Relaxed structures from a DFT study of NH2 adsorbed on Mo(110) precovered with 7.1 NH per nm²

They can include metastable forms and reference structures, such as a clean host or a free molecule. Learned potentials proposed many of the starting structures, and made any amorphous part.

A slab (H10Mo64N9), relaxed in rev-vdW-DF2 with the first 32 atoms held:
83
Lattice="10.9074 0 0 -3.6358 10.2836 0 0 0 22.5" pbc="T T F"
Mo 0 0 6
Mo 2.727 0 6
Mo 5.454 0 6
Mo 8.181 0 6
Mo -0.909 2.571 6
Mo 1.818 2.571 6
Mo 4.545 2.571 6
Mo 7.272 2.571 6
Mo -1.818 5.142 6
Mo 0.909 5.142 6
Mo 3.636 5.142 6
Mo 6.363 5.142 6
Mo -2.727 7.713 6
Mo 0 7.713 6
Mo 2.727 7.713 6
Mo 5.454 7.713 6
Mo 0.909 1.285 8.226
Mo 3.636 1.285 8.226
Mo 6.363 1.285 8.226
Mo 9.089 1.285 8.226
Mo 0 3.856 8.226
Mo 2.727 3.856 8.226
Mo 5.454 3.856 8.226
Mo 8.181 3.856 8.226
Mo -0.909 6.427 8.226
Mo 1.818 6.427 8.226
Mo 4.545 6.427 8.226
Mo 7.272 6.427 8.226
Mo -1.818 8.998 8.226
Mo 0.909 8.998 8.226
Mo 3.636 8.998 8.226
Mo 6.363 8.998 8.226
Mo 8.199 0 10.368
Mo 9.987 2.566 10.447
Mo 0.904 5.173 10.409
Mo 2.759 7.708 10.424
Mo 5.428 7.735 10.395
Mo 2.705 0.006 10.514
Mo 5.44 0.009 10.479
Mo 1.813 2.563 10.459
Mo 4.519 2.603 10.507
Mo 7.26 2.558 10.451
Mo 9.048 5.144 10.475
Mo 3.632 5.176 10.492
Mo 6.346 5.159 10.482
Mo 0.019 7.701 10.483
Mo 8.166 7.702 10.478
Mo 7.269 10.269 10.483
Mo -0.029 3.899 12.531
Mo 6.436 1.248 12.607
Mo 8.987 1.298 12.633
Mo 7.129 6.491 12.598
Mo 1.066 8.954 12.615
Mo 3.758 9.078 12.605
Mo 2.569 3.836 12.71
Mo 5.412 3.761 12.712
Mo 8.166 3.875 12.714
Mo 4.441 6.422 12.705
Mo 6.41 9.044 12.659
Mo -1.7 9.059 12.715
Mo 3.652 1.251 12.807
Mo 0.826 1.419 12.796
Mo 1.617 6.307 12.757
Mo -0.995 6.471 12.762
N 2.822 7.671 13.795
N 9.98 2.617 13.88
N 4.059 4.782 13.924
N 8.412 5.552 13.927
N -3.137 9.929 13.95
N 5.191 2.115 13.975
N 2.303 2.218 14.04
N -0.214 9.792 13.991
N 0.311 6.359 14.482
H 2.807 7.733 14.821
H 9.944 2.642 14.906
H 3.971 4.76 14.946
H 5.184 2.151 14.999
H 8.465 5.531 14.951
H -0.248 9.822 15.018
H -3.178 9.957 14.975
H 2.296 2.262 15.067
H 0.257 5.536 15.091
H 0.346 7.198 15.072

A slab (H10Mo64N9), relaxed in rev-vdW-DF2 with the first 32 atoms held:
83
Lattice="10.9074 0 0 -3.6358 10.2836 0 0 0 22.5" pbc="T T F"
Mo 0 0 6
Mo 2.727 0 6
Mo 5.454 0 6
Mo 8.181 0 6
Mo -0.909 2.571 6
Mo 1.818 2.571 6
Mo 4.545 2.571 6
Mo 7.272 2.571 6
Mo -1.818 5.142 6
Mo 0.909 5.142 6
Mo 3.636 5.142 6
Mo 6.363 5.142 6
Mo -2.727 7.713 6
Mo 0 7.713 6
Mo 2.727 7.713 6
Mo 5.454 7.713 6
Mo 0.909 1.285 8.226
Mo 3.636 1.285 8.226
Mo 6.363 1.285 8.226
Mo 9.089 1.285 8.226
Mo 0 3.856 8.226
Mo 2.727 3.856 8.226
Mo 5.454 3.856 8.226
Mo 8.181 3.856 8.226
Mo -0.909 6.427 8.226
Mo 1.818 6.427 8.226
Mo 4.545 6.427 8.226
Mo 7.272 6.427 8.226
Mo -1.818 8.998 8.226
Mo 0.909 8.998 8.226
Mo 3.636 8.998 8.226
Mo 6.363 8.998 8.226
Mo 5.418 0.038 10.429
Mo 4.566 2.551 10.405
Mo 3.623 5.14 10.428
Mo 8.163 7.712 10.397
Mo -3.62 10.28 10.449
Mo -0.892 10.277 10.423
Mo 8.154 0.015 10.467
Mo 1.817 2.57 10.479
Mo 7.278 2.558 10.488
Mo 9.99 2.575 10.509
Mo 6.346 5.136 10.468
Mo 9.083 5.145 10.474
Mo 0.885 5.175 10.499
Mo -0.001 7.737 10.488
Mo 2.713 7.742 10.464
Mo 5.432 7.72 10.485
Mo 1.078 1.202 12.641
Mo 2.818 3.837 12.595
Mo 5.384 3.97 12.59
Mo 7.251 6.5 12.636
Mo -2.034 8.89 12.633
Mo 3.503 9.075 12.6
Mo 9.243 1.341 12.701
Mo 3.775 1.438 12.724
Mo 1.795 6.341 12.708
Mo -1.061 6.409 12.72
Mo 4.457 6.478 12.698
Mo 0.795 8.98 12.67
Mo 6.298 9.005 12.663
Mo 6.441 1.286 12.768
Mo 0.042 3.825 12.795
Mo 8.138 3.963 12.784
N -0.897 10.208 13.757
N 6.595 5.015 13.919
N 0.443 7.356 13.915
N 4.865 8.134 13.911
N -0.181 2.091 13.984
N 7.867 2.214 13.953
N 1.567 4.694 13.968
N -1.303 4.791 14.033
N 5.074 1.49 14.449
H -0.897 10.188 14.787
H 6.541 5.107 14.94
H 0.347 7.342 14.937
H 4.914 8.096 14.934
H -0.226 2.099 15.01
H 5.096 2.336 15.024
H 7.835 2.276 14.977
H 1.551 4.732 14.992
H 5.08 0.675 15.074
H -1.327 4.829 15.06

A slab (H10Mo64N9), relaxed in rev-vdW-DF2 with the first 32 atoms held:
83
Lattice="10.9074 0 0 -3.6358 10.2836 0 0 0 22.5" pbc="T T F"
Mo 0 0 6
Mo 2.727 0 6
Mo 5.454 0 6
Mo 8.181 0 6
Mo -0.909 2.571 6
Mo 1.818 2.571 6
Mo 4.545 2.571 6
Mo 7.272 2.571 6
Mo -1.818 5.142 6
Mo 0.909 5.142 6
Mo 3.636 5.142 6
Mo 6.363 5.142 6
Mo -2.727 7.713 6
Mo 0 7.713 6
Mo 2.727 7.713 6
Mo 5.454 7.713 6
Mo 0.909 1.285 8.226
Mo 3.636 1.285 8.226
Mo 6.363 1.285 8.226
Mo 9.089 1.285 8.226
Mo 0 3.856 8.226
Mo 2.727 3.856 8.226
Mo 5.454 3.856 8.226
Mo 8.181 3.856 8.226
Mo -0.909 6.427 8.226
Mo 1.818 6.427 8.226
Mo 4.545 6.427 8.226
Mo 7.272 6.427 8.226
Mo -1.818 8.998 8.226
Mo 0.909 8.998 8.226
Mo 3.636 8.998 8.226
Mo 6.363 8.998 8.226
Mo 10.863 0.033 10.419
Mo -0.887 2.57 10.401
Mo 9.087 5.145 10.449
Mo 2.712 7.717 10.393
Mo 4.535 10.28 10.416
Mo 2.704 0.007 10.476
Mo 5.473 0 10.452
Mo 1.809 2.564 10.496
Mo 4.533 2.558 10.502
Mo 7.279 2.563 10.469
Mo 3.62 5.141 10.46
Mo 0.909 5.151 10.458
Mo 6.344 5.154 10.526
Mo -0.017 7.717 10.483
Mo 5.447 7.739 10.491
Mo 8.156 7.742 10.475
Mo 9.176 1.412 12.645
Mo 8.243 3.875 12.611
Mo 1.783 6.42 12.648
Mo 0.832 8.935 12.639
Mo 3.419 8.872 12.637
Mo -1.973 9.071 12.609
Mo 6.477 1.232 12.67
Mo 0.996 1.329 12.721
Mo 3.766 1.277 12.7
Mo -0.091 3.936 12.682
Mo 5.527 3.883 12.715
Mo 4.366 6.435 12.702
Mo 7.249 6.397 12.729
Mo -1.015 6.47 12.699
Mo 6.252 9.021 12.693
Mo 2.735 3.891 12.795
N 4.527 10.233 13.767
N 5.873 7.388 13.918
N -0.613 8.134 13.917
N 2.426 2.157 13.966
N -0.406 2.291 13.978
N 6.982 4.731 13.957
N 4.192 4.771 14.009
N 1.253 4.94 13.96
N 5.164 1.303 14.391
H 4.516 10.235 14.796
H 5.759 7.383 14.938
H -0.59 8.095 14.941
H 5.224 0.488 15.009
H 5.05 2.135 14.981
H 2.405 2.192 14.992
H -0.383 2.335 15.004
H 6.914 4.779 14.979
H 4.21 4.865 15.033
H 1.23 4.978 14.986

A slab (H8Mo64N8), relaxed in rev-vdW-DF2 with the first 32 atoms held:
80
Lattice="10.9074 0 0 -3.6358 10.2836 0 0 0 22.5" pbc="T T F"
Mo 0 0 6
Mo 2.727 0 6
Mo 5.454 0 6
Mo 8.181 0 6
Mo -0.909 2.571 6
Mo 1.818 2.571 6
Mo 4.545 2.571 6
Mo 7.272 2.571 6
Mo -1.818 5.142 6
Mo 0.909 5.142 6
Mo 3.636 5.142 6
Mo 6.363 5.142 6
Mo -2.727 7.713 6
Mo 0 7.713 6
Mo 2.727 7.713 6
Mo 5.454 7.713 6
Mo 0.909 1.285 8.226
Mo 3.636 1.285 8.226
Mo 6.363 1.285 8.226
Mo 9.089 1.285 8.226
Mo 0 3.856 8.226
Mo 2.727 3.856 8.226
Mo 5.454 3.856 8.226
Mo 8.181 3.856 8.226
Mo -0.909 6.427 8.226
Mo 1.818 6.427 8.226
Mo 4.545 6.427 8.226
Mo 7.272 6.427 8.226
Mo -1.818 8.998 8.226
Mo 0.909 8.998 8.226
Mo 3.636 8.998 8.226
Mo 6.363 8.998 8.226
Mo 0.908 5.159 10.392
Mo 2.755 7.711 10.431
Mo 5.427 7.731 10.398
Mo 4.557 10.273 10.371
Mo 2.702 0.009 10.519
Mo 5.441 0.008 10.481
Mo 1.81 2.571 10.476
Mo 4.524 2.601 10.508
Mo 7.264 2.563 10.455
Mo 9.981 2.565 10.456
Mo 9.073 5.149 10.486
Mo 3.642 5.165 10.49
Mo 6.355 5.159 10.484
Mo 0.01 7.719 10.457
Mo 8.156 7.713 10.468
Mo 7.263 10.27 10.482
Mo 6.438 1.232 12.607
Mo 8.993 1.298 12.629
Mo 0.006 3.964 12.601
Mo 1.638 6.365 12.635
Mo 7.14 6.492 12.599
Mo 3.732 9.052 12.616
Mo 5.433 3.756 12.717
Mo 2.593 3.859 12.724
Mo 8.175 3.864 12.717
Mo -0.968 6.438 12.67
Mo 4.476 6.41 12.718
Mo 1.02 8.931 12.651
Mo 6.395 9.042 12.662
Mo -1.709 9.067 12.708
Mo 3.654 1.258 12.809
Mo 0.821 1.434 12.789
N 2.783 7.642 13.813
N -0.908 2.611 13.871
N 4.095 4.778 13.935
N 8.485 5.576 13.905
N -3.146 9.939 13.938
N 5.2 2.107 13.976
N 2.305 2.236 14.035
N -0.24 9.816 13.996
H 2.768 7.662 14.84
H -0.931 2.649 14.897
H 8.537 5.548 14.93
H 5.193 2.142 15.001
H 4.001 4.758 14.957
H -0.278 9.806 15.022
H -3.177 9.974 14.963
H 2.293 2.278 15.062
